Relaxed surfaces of Zr2CuSb3 (P-4m2)

Miller indices refer to the conventional cell with roughly a = 3.9 Å, c = 8.7 Å. A slab's termination, or an adsorbate's site, needn't be the most stable one. Unless it was free, the lattice is the bulk crystal's, which may come from another functional.

A (001) slab (1 Cu, 3 Sb and 2 Zr atoms), relaxed in r2SCAN:
6
Lattice="3.9265 0 0 0 3.9265 0 0 0 21.5083" pbc="T T F"
Sb 0 1.963 7.609
Zr 1.963 0 8.48
Cu 0 0 10.754
Sb 1.963 1.963 10.754
Zr 0 1.963 13.028
Sb 1.963 0 13.899

A (001) slab with H added as an adsorbate (4 Cu, 1 H, 12 Sb and 8 Zr atoms), relaxed in r2SCAN with the first 16 atoms held:
25
Lattice="7.853 0 0 0 7.853 0 0 0 21.5083" pbc="T T F"
Sb 0 1.963 6.359
Sb 3.926 1.963 6.359
Sb 0 5.89 6.359
Sb 3.926 5.89 6.359
Zr 1.963 0 7.23
Zr 5.89 0 7.23
Zr 1.963 3.926 7.23
Zr 5.89 3.926 7.23
Cu 0 0 9.504
Cu 3.926 0 9.504
Sb 1.963 1.963 9.504
Sb 5.89 1.963 9.504
Cu 0 3.926 9.504
Cu 3.926 3.926 9.504
Sb 1.963 5.89 9.504
Sb 5.89 5.89 9.504
H 0 0 11.099
Zr 0 1.866 11.827
Zr 3.926 1.956 11.813
Zr 3.926 5.897 11.813
Zr 0 5.987 11.827
Sb 1.927 3.926 12.588
Sb 5.926 3.926 12.588
Sb 2.052 0 12.924
Sb 5.801 0 12.924

A (001) slab with H added as an adsorbate (4 Cu, 1 H, 12 Sb and 8 Zr atoms), relaxed in r2SCAN with the first 16 atoms held:
25
Lattice="7.853 0 0 0 7.853 0 0 0 21.5083" pbc="T T F"
Sb 0 1.963 6.359
Sb 3.926 1.963 6.359
Sb 0 5.89 6.359
Sb 3.926 5.89 6.359
Zr 1.963 0 7.23
Zr 5.89 0 7.23
Zr 1.963 3.926 7.23
Zr 5.89 3.926 7.23
Cu 0 0 9.504
Cu 3.926 0 9.504
Sb 1.963 1.963 9.504
Sb 5.89 1.963 9.504
Cu 0 3.926 9.504
Cu 3.926 3.926 9.504
Sb 1.963 5.89 9.504
Sb 5.89 5.89 9.504
Zr 3.939 1.982 11.767
Zr 7.841 1.982 11.767
Zr 3.939 5.871 11.767
Zr 7.841 5.871 11.767
Sb 5.89 0 12.6
Sb 5.89 3.926 12.621
Sb 1.963 3.926 12.657
Sb 1.963 0 12.842
H 1.963 0 14.545
